Relaxed structures: TlW on amorphous HfO2

The learned potential PET-MAD made the oxide and the electrode by melting and quenching. DFT then relaxed the atoms toward forces of 0.1 eV/Å.

A periodic stack of oxide and electrode (Hf42O84Tl28W27), relaxed in r2SCAN:
181
Lattice="10.5 0 0 0 10.5 0 0 0 27.5817" pbc="T T T"
O 6.969 0.889 0.048
O 3.694 3.727 0.073
O 9.685 0.136 0.181
Hf 2.85 1.845 0.28
O 1.599 5.824 0.416
O 8.526 3.373 0.528
Hf 5.865 6.942 0.617
Hf 6.562 2.805 0.664
Hf 5.409 10.276 0.655
O 4.263 8.559 0.898
O 1.401 8.416 0.957
O 4.048 6.153 1.074
O 6.912 8.764 1.083
O 9.742 5.451 1.225
O 4.762 1.699 1.399
O 9.482 8.212 1.393
O 2.172 0.453 1.632
Hf 10.471 3.578 1.643
Hf 0.153 9.97 1.792
O 2.039 3.035 1.944
O 7.306 6.195 1.894
Hf 3.624 4.46 2.114
Hf 0.467 6.835 2.082
O 5.592 3.997 2.218
O 10.368 1.629 2.364
O 7.206 2.159 2.598
O 5.435 10.236 2.706
Hf 7.898 8.118 2.853
O 8.802 10.091 2.879
O 0.867 4.989 3.131
O 2.304 7.46 3.193
Hf 3.975 8.816 3.158
Hf 7.191 4.564 3.438
O 5.572 7.706 3.377
Hf 1.991 1.477 3.452
Hf 5.456 1.651 3.545
O 9.06 3.642 3.624
O 9.57 7.184 3.702
Hf 8.789 1.383 3.775
O 3.667 2.766 3.778
O 0.945 10.105 3.798
O 3.728 5.325 3.868
O 3.595 0.258 4.231
O 7.268 6.111 4.628
O 5.994 3.584 4.736
O 6.952 0.942 4.831
O 0.795 2.337 4.777
O 7.573 8.635 4.797
Hf 0.323 4.237 4.929
Hf 2.635 6.666 5.069
O 3.807 8.346 5.202
O 9.382 0.549 5.533
Hf 4.133 3.946 5.49
Hf 5.822 7.421 5.588
O 0.929 7.593 5.667
Hf 0.491 9.584 5.714
O 2.103 4.727 5.754
Hf 8.912 6.993 5.793
O 9.638 5.196 6.147
O 4.51 5.936 6.136
Hf 3.899 0.061 6.225
Hf 7.678 10.046 6.203
O 4.173 2.009 6.293
O 5.669 9.552 6.447
O 9.353 8.837 6.693
O 2.013 10.262 6.718
O 7.246 7.212 6.927
Tl 3.803 8.233 9.039
Tl 3.161 4.936 9.133
Tl 0.138 6.633 9.112
Tl 7.341 0.141 9.239
Tl 6.427 3.279 9.313
Tl 10.085 2.298 9.675
Tl 7.967 8.029 10.525
Tl 5.631 5.996 10.869
Tl 8.609 4.886 11.084
Tl 2.044 7.569 11.526
Tl 1.096 4.489 11.556
Tl 4.018 3.125 11.715
Tl 10.154 10.017 11.799
Tl 7.314 1.401 11.953
Tl 4.884 8.972 12.049
W 9.829 7.213 12.868
W 6.602 3.94 13.182
W 10.204 2.156 13.251
W 4.124 5.817 13.529
W 7.256 6.449 13.47
Tl 2.189 0.616 13.579
Tl 7.557 9.297 13.62
W 1.818 3.467 14.135
W 9.406 4.458 14.119
W 1.326 6.229 14.12
W 2.857 8.441 14.455
W 4.567 3.211 14.621
W 0.16 8.87 14.649
W 7.811 2.485 14.943
Tl 5.035 0.342 14.967
W 5.343 7.554 15.005
W 9.198 6.734 15.484
W 6.516 5.149 15.571
W 10.294 2.011 15.696
W 3.319 5.568 15.84
Tl 8.557 10.289 16.256
W 0.71 4.697 16.38
W 2.435 2.793 16.518
W 1.147 7.424 16.612
W 8.566 4.089 16.859
W 3.588 8.399 16.865
Tl 1.374 10.433 16.949
W 5.025 3.62 17.094
W 5.117 6.435 17.689
W 7.717 6.82 17.715
Tl 6.175 9.301 17.911
Tl 4.053 0.868 18.039
Tl 7.197 1.777 18.441
W 10.056 5.971 18.37
Tl 0.085 2.775 18.672
W 6.838 4.763 18.676
Tl 2.55 5.282 18.744
Tl 9.426 9.023 18.883
Tl 1.826 8.506 19.629
O 10.219 6.041 20.422
Tl 4.56 7.366 20.444
O 2.71 0.879 20.721
O 7.016 4.534 20.677
Hf 8.209 6.212 21.11
O 7.602 8.029 21.179
Hf 1.272 2.092 21.355
O 5.442 10.038 21.502
O 1.729 4.017 21.616
O 9.988 1.757 21.943
Hf 4.053 0.728 22.172
O 4.588 2.849 22.152
Hf 0.942 5.874 22.18
Hf 6.258 4.005 22.494
Hf 6.879 9.186 22.612
O 9.462 5.793 22.749
O 8.932 9.829 22.699
O 6.883 5.889 22.819
O 2.952 5.949 22.853
O 2.293 1.885 23.182
O 7.876 3.148 23.195
O 2.977 9.612 23.177
Hf 3.063 3.86 23.321
O 0.995 7.64 23.352
O 6.887 0.618 23.514
Hf 8.865 1.224 23.454
O 5.237 7.974 23.659
Hf 3.156 7.705 23.939
O 0.916 4.666 24.01
O 4.979 4.585 24.056
Hf 9.984 8.771 24.115
Hf 9.227 4.455 24.247
O 7.928 8.112 24.182
O 4.499 0.914 24.263
O 0.336 0.106 24.522
Hf 6.572 6.805 24.735
O 9.749 2.601 24.83
Hf 2.759 0.186 24.94
O 2.951 3.609 25.329
O 7.584 5.055 25.269
O 8.423 0.409 25.514
Hf 6.179 0.802 25.455
O 2.505 6.378 25.63
O 2.885 8.818 25.704
O 9.94 5.207 26.045
O 9.802 8.451 26.02
Hf 4.83 4.406 26.078
Hf 1.411 4.774 26.143
Hf 10.269 1.283 26.227
O 5.969 2.732 26.158
O 5.064 6.537 26.202
O 6.24 9.447 26.247
O 1.704 0.924 26.481
O 4.168 0.62 26.748
O 7.531 7.158 26.804
Hf 8.258 9.225 26.993
O 0.706 3.039 27.328
Hf 8.361 5.35 27.328
Hf 2.771 7.457 27.42
O 6.333 4.822 27.543

A periodic stack of oxide and electrode (Hf42O84Tl28W27), relaxed in r2SCAN:
181
Lattice="10.5 0 0 0 10.5 0 0 0 27.651" pbc="T T T"
Hf 0.974 4.225 0.047
O 5.481 3.75 0.085
Hf 1.138 0.691 0.428
O 6.825 5.771 0.417
O 0.652 9.194 0.409
O 9.292 0.595 0.628
Hf 4.704 5.701 0.618
O 3.105 7.437 0.63
O 9.361 7.377 0.579
O 7.386 9.157 0.589
Hf 7.787 3.994 0.921
Hf 3.842 2.783 1.064
Hf 0.992 7.276 1.064
O 5.509 1.254 1.17
Hf 7.516 7.375 1.428
O 1.864 3.089 1.619
O 9.634 3.334 1.841
O 0.766 5.437 1.836
O 2.535 10.136 1.791
Hf 4.122 8.941 1.867
O 5.473 7.272 2.103
O 4.254 4.573 2.221
O 0.62 0.94 2.418
Hf 9.149 1.321 2.527
O 7.426 2.604 2.509
O 7.364 5.222 2.796
O 4.05 2.178 3.022
O 0.379 8.096 2.979
O 7.668 0.122 3.183
Hf 5.917 1.35 3.2
Hf 0.695 3.856 3.236
O 4.929 10.022 3.312
O 8.053 7.745 3.355
Hf 1.304 9.868 3.48
O 3.006 8.266 3.584
O 2.167 5.166 4.068
O 9.629 2.539 4.248
Hf 3.804 3.912 4.154
Hf 6.328 6.576 4.2
O 9.789 5.044 4.263
Hf 7.981 3.933 4.354
Hf 9.872 7.024 4.431
O 1.962 2.766 4.536
O 5.929 3.117 4.513
O 9.963 10.45 4.489
O 4.579 5.788 4.743
Hf 7.841 9.493 4.943
O 2.486 0.033 4.977
Hf 2.809 6.904 5.009
O 6.122 8.376 5.134
O 6.168 0.554 5.22
Hf 4.429 9.688 5.349
O 7.362 5.502 5.424
O 0.961 7.244 5.577
O 8.892 8.008 5.787
Hf 9.523 1.437 5.99
Hf 2.488 1.714 6.133
O 7.87 2.715 6.164
O 3.993 3.167 6.151
O 3.674 8.162 6.299
Hf 5.797 2.169 6.374
O 8.349 0.012 6.605
O 4.239 0.712 6.742
O 0.712 1.633 6.971
Tl 0.137 8.789 7.623
Tl 3.054 6.149 8.277
Tl 7.248 6.188 8.391
Tl 7.236 9.588 9.087
Tl 5.62 2.528 9.467
Tl 9.818 0.219 10.525
Tl 2.353 1.875 10.599
Tl 0.559 4.832 10.646
Tl 2.119 8.093 10.613
Tl 9.168 7.55 10.835
Tl 3.857 4.701 10.876
Tl 5.341 7.199 10.879
Tl 5.199 0.07 11.23
Tl 7.478 4.417 11.223
W 8.143 1.766 12.43
W 5.059 2.723 12.56
W 0.451 1.437 12.859
W 0.911 9.3 13.046
W 2.869 6.551 13.133
W 8.557 9.574 13.139
W 0.278 6.535 13.181
W 6.115 8.454 13.314
W 3.662 9.139 13.34
W 2.261 4.029 13.404
W 9.893 3.851 13.504
W 2.994 1.183 13.586
W 5.215 5.213 13.618
Tl 7.983 6.208 13.797
W 6.209 0.589 13.959
W 7.18 3.282 14.218
W 9.127 1.066 14.678
W 10.095 8.437 14.987
W 4.489 2.71 15.056
W 1.193 2.636 15.401
W 2.369 7.673 15.355
W 1.598 10.335 15.351
W 5.045 7.301 15.476
W 3.149 4.999 15.613
W 0.516 5.634 15.561
W 4.463 9.952 15.595
W 9.396 3.553 15.921
W 5.797 4.846 16.044
Tl 7.371 9.215 15.952
Tl 6.832 1.915 16.851
Tl 8.586 6.279 16.989
Tl 10.197 1.037 17.478
Tl 2.948 1.257 17.451
Tl 0.71 8.351 17.941
Tl 1.27 4.235 18.055
Tl 3.647 7.766 18.093
Tl 4.412 3.631 18.355
Tl 6.213 6.307 18.767
Tl 5.415 10.408 18.788
Tl 8.437 9.341 18.851
Tl 8.655 2.805 19.817
O 1.318 0.103 20.711
O 3.611 5.21 20.878
O 0.587 6.581 21.04
O 4.237 1.463 21.055
Hf 1.736 4.917 21.147
Hf 0.946 8.728 21.276
O 9.403 8.772 21.276
O 7.846 1.268 21.739
O 1.485 2.961 21.696
Hf 5.284 5.647 21.841
Hf 2.476 1.156 21.933
O 6.27 3.7 21.917
O 5.007 7.657 21.96
O 9.692 4.439 22.228
Hf 5.888 1.635 22.287
Hf 9.433 6.687 22.521
O 7.342 5.906 22.628
Hf 8.377 9.924 22.574
O 6.242 10.091 22.613
O 2.46 9.475 22.659
O 0.441 7.922 23.134
Hf 4.532 9.187 23.053
O 1.981 5.05 23.185
Hf 7.896 3.979 23.276
O 4.177 0.858 23.471
O 8.003 8.096 23.467
O 9.991 10.398 23.576
Hf 0.668 3.502 23.673
O 4.743 5.68 23.731
O 1.742 1.744 23.942
O 6.735 2.373 24.054
O 9.5 5.739 24.287
O 9.371 2.86 24.441
Hf 6.632 6.877 24.512
Hf 0.896 9.302 24.563
O 5.207 8.431 24.769
O 7.029 4.8 25
Hf 3.055 5.315 25.018
O 4.057 3.384 25.128
O 2.45 7.268 25.082
Hf 3.304 1.425 25.267
O 1.357 4.155 25.467
O 2.775 9.88 25.464
Hf 5.963 3.208 25.745
O 10.185 8.192 25.689
O 7.989 0.03 26.025
O 5.256 1.216 25.977
O 0.176 0.161 26.123
Hf 9.251 1.692 26.077
O 7.72 7.337 26.086
Hf 9.456 6.289 26.17
Hf 3.751 8.196 26.244
O 4.673 6.341 26.278
O 0.847 6.219 27.024
O 7.563 2.456 27.052
Hf 9.242 9.271 27.14
O 0.279 2.39 27.167
Hf 6.344 0.245 27.321
O 2.868 1.543 27.306
O 9.254 4.619 27.29
O 3.05 4.579 27.479
O 4.828 9.371 27.61

A periodic stack of oxide and electrode (Hf42O84Tl28W27), relaxed in r2SCAN:
181
Lattice="10.5 0 0 0 10.5 0 0 0 27.4266" pbc="T T T"
Hf 3.159 9.139 0.128
Hf 8.129 9.387 0.086
Hf 5.396 6.609 0.35
O 9.629 7.861 0.443
O 1.786 0.032 0.93
O 1.318 5.224 0.923
O 4.372 2.838 0.951
O 6.655 8.319 1.032
O 4.407 0.022 1.127
O 6.914 0.634 1.14
O 6.796 5.369 1.21
O 1.617 7.853 1.186
O 3.905 5.36 1.282
O 9.188 4.577 1.538
O 4.15 7.899 1.543
O 10.124 2.05 1.621
O 9.116 9.866 1.871
Hf 0.508 3.858 2.346
O 2.124 2.411 2.4
Hf 8.372 1.179 2.531
Hf 2.682 6.612 2.454
Hf 10.126 8.206 2.541
Hf 5.716 9.489 2.469
Hf 3.956 3.596 2.776
Hf 2.391 0.467 2.946
Hf 7.639 4.974 3.062
O 2.314 4.678 3.249
O 8.682 6.811 3.206
O 0.955 9.655 3.324
O 7.755 2.942 3.381
O 5.446 4.78 3.48
O 0.947 6.901 3.524
O 7.068 0.036 3.645
O 3.955 9.917 3.62
O 9.971 4.1 3.987
O 5.878 8.199 4.001
O 3.502 6.973 4.251
O 9.433 1.024 4.418
O 4.118 2.456 4.476
O 9.394 8.891 4.543
O 1.794 0.997 4.862
O 7.314 5.512 5.059
Hf 9.136 2.781 5.284
Hf 8.569 7.09 5.298
Hf 4.517 8.703 5.317
Hf 0.494 9.985 5.347
Hf 5.067 5.465 5.423
Hf 1.717 6.58 5.445
Hf 7.736 10.226 5.58
Hf 2.319 2.846 5.789
O 2.926 4.837 5.793
O 1.914 8.594 5.769
O 10.31 6.412 5.925
O 5.611 10.384 5.964
O 7.469 1.803 6.08
Hf 5.343 1.986 6.2
O 0.35 2.806 6.235
O 7.548 8.416 6.348
O 5.554 3.935 6.497
O 4.88 7.125 6.463
O 9.532 10.296 6.885
O 3.501 2.048 7.059
Tl 2.999 9.99 8.392
Tl 2.06 6.435 8.495
Tl 9.321 6.883 8.524
W 9.384 10.039 8.932
Tl 6.761 1.917 9.081
Tl 0.44 3.9 9.051
Tl 5.088 4.882 9.282
W 8.102 4.613 9.632
Tl 6.351 7.854 9.617
W 0.588 1.207 9.726
W 0.543 8.556 10.097
Tl 3.215 2.634 10.283
Tl 3.367 7.807 10.803
Tl 4.945 0.149 11.042
W 8.98 2.515 10.956
W 8.884 7.935 11.339
W 10.046 5.49 11.398
W 7.677 10.466 11.425
W 2.106 5.149 11.491
W 2.167 0.07 11.578
W 10.174 10.461 11.705
W 7.498 5.122 11.952
W 0.927 2.749 12.317
Tl 4.771 4.286 12.459
W 6.87 2.414 12.781
Tl 6.191 7.737 12.946
W 0.877 7.989 12.91
W 3.397 6.519 13.408
W 9.192 4.002 13.522
W 3.634 9.27 13.468
W 6.368 0.072 13.684
W 9.076 1.379 13.736
W 8.879 9.283 13.743
Tl 3.757 1.697 13.82
W 1.07 5.483 13.82
W 8.818 6.58 13.86
W 1.127 0.118 14.053
W 0.755 2.679 14.825
Tl 6.685 4.872 14.997
W 0.058 7.83 15.297
W 2.645 7.989 15.333
Tl 3.249 4.338 15.487
Tl 6.829 2.001 15.952
Tl 7.33 8.295 15.982
Tl 9.873 4.959 16.295
Tl 4.56 10.038 16.271
Tl 9.602 0.261 16.379
Tl 4.77 6.722 16.829
Tl 2.431 1.757 17.169
Tl 1.415 9.221 17.592
Tl 1.725 5.964 17.915
Tl 6.856 4.734 18.165
Tl 9.141 7.489 18.257
Tl 6.868 10.438 18.538
Tl 9.442 2.631 18.552
O 0.34 7.753 20.53
Hf 1.039 9.594 20.479
O 1.226 1.164 20.828
O 4.872 0.523 21.116
O 3.514 3.248 21.114
O 2.904 9.426 21.133
O 8.558 5.765 21.304
O 6.719 8.616 21.276
O 9.86 2.997 21.389
O 4.811 6.744 21.494
Hf 3.066 1.36 21.575
O 6.573 3.578 21.58
O 9.897 10.124 21.594
O 7.761 1.136 21.787
Hf 3.556 5.085 21.868
Hf 4.757 9.057 21.934
Hf 6.822 6.724 22.019
O 1.726 5.658 22.068
Hf 10.498 6.683 22.141
Hf 8.401 3.983 22.277
Hf 6.001 1.823 22.357
Hf 10.377 1.488 22.547
Hf 8.117 9.774 22.481
O 8.617 7.712 22.972
O 1.82 0.44 23.2
O 4.041 1.712 23.327
O 6.115 10.198 23.268
O 0.725 8.015 23.441
O 4.337 4.691 23.581
O 7.156 5.249 23.597
O 9.785 5.352 23.66
O 6.209 7.575 23.807
O 3.855 8.917 23.764
O 1.305 2.818 23.857
O 9.206 2.817 23.869
O 9 0.304 23.992
O 6.598 2.528 24.198
Hf 1.922 9.188 24.332
Hf 8.161 6.685 24.752
Hf 2.722 1.668 24.886
Hf 0.199 4.09 24.954
Hf 5.656 4.277 24.951
Hf 5.685 9.147 25.033
Hf 8.196 1.672 25.34
O 1.348 0.261 25.648
O 4.224 2.88 25.813
O 1.649 5.239 25.836
O 7.671 8.374 25.759
O 3.987 0.175 26.007
O 6.681 0.233 26.023
O 6.91 5.677 26.081
O 1.901 8.152 26.116
O 9.511 5.777 26.172
O 9.53 3.08 26.343
O 4.495 5.391 26.308
O 4.729 8.142 26.502
O 1.742 2.665 26.598
O 9.245 0.465 26.743
O 6.913 2.938 26.738
Hf 3.093 4.234 27.09
Hf 0.712 6.752 27.069
Hf 5.315 1.371 27.239
Hf 8.164 4.501 27.281
Hf 0.521 1.209 27.35
